Relaxed crystal structures

SrLa3SbSe3 (Pm-3m), relaxed in r2SCAN+rVV10:
{"group": "Pm-3m", "cell": {"a": 6.246}, "sites": [["Sr", "1a", 0, 0, 0], ["La", "3c", 0, 0.5, 0.5], ["Sb", "1b", 0.5, 0.5, 0.5], ["Se", "3d", 0.5, 0, 0]]}

SrLa3SnSe3 (Pm-3m), relaxed in r2SCAN+rVV10:
{"group": "Pm-3m", "cell": {"a": 6.26}, "sites": [["Sr", "1a", 0, 0, 0], ["La", "3c", 0, 0.5, 0.5], ["Sn", "1b", 0.5, 0.5, 0.5], ["Se", "3d", 0.5, 0, 0]]}

La3YSnSe3 (Pm-3m), relaxed in r2SCAN+rVV10:
{"group": "Pm-3m", "cell": {"a": 6.151}, "sites": [["Y", "1a", 0, 0, 0], ["La", "3c", 0, 0.5, 0.5], ["Sn", "1b", 0.5, 0.5, 0.5], ["Se", "3d", 0.5, 0, 0]]}

La4SnSe3 (Pm-3m), relaxed in r2SCAN+rVV10:
{"group": "Pm-3m", "cell": {"a": 6.219}, "sites": [["La", "1a", 0, 0, 0], ["La", "3c", 0, 0.5, 0.5], ["Sn", "1b", 0.5, 0.5, 0.5], ["Se", "3d", 0.5, 0, 0]]}

CaLa3SnSe3 (Pm-3m), relaxed in r2SCAN+rVV10:
{"group": "Pm-3m", "cell": {"a": 6.207}, "sites": [["Ca", "1a", 0, 0, 0], ["La", "3c", 0, 0.5, 0.5], ["Sn", "1b", 0.5, 0.5, 0.5], ["Se", "3d", 0.5, 0, 0]]}

SrLa3InSe3 (Pm-3m), relaxed in r2SCAN+rVV10:
{"group": "Pm-3m", "cell": {"a": 6.255}, "sites": [["Sr", "1a", 0, 0, 0], ["La", "3c", 0, 0.5, 0.5], ["In", "1b", 0.5, 0.5, 0.5], ["Se", "3d", 0.5, 0, 0]]}

NaLa3SnSe3 (Pm-3m), relaxed in r2SCAN+rVV10:
{"group": "Pm-3m", "cell": {"a": 6.229}, "sites": [["Na", "1a", 0, 0, 0], ["La", "3c", 0, 0.5, 0.5], ["Sn", "1b", 0.5, 0.5, 0.5], ["Se", "3d", 0.5, 0, 0]]}

BaLa3SnSe3 (Pm-3m), relaxed in r2SCAN+rVV10:
{"group": "Pm-3m", "cell": {"a": 6.336}, "sites": [["Ba", "1a", 0, 0, 0], ["La", "3c", 0, 0.5, 0.5], ["Sn", "1b", 0.5, 0.5, 0.5], ["Se", "3d", 0.5, 0, 0]]}

SrLa3GeSe3 (Pm-3m), relaxed in r2SCAN:
{"group": "Pm-3m", "cell": {"a": 6.186}, "sites": [["Sr", "1a", 0, 0, 0], ["La", "3c", 0, 0.5, 0.5], ["Ge", "1b", 0.5, 0.5, 0.5], ["Se", "3d", 0.5, 0, 0]]}
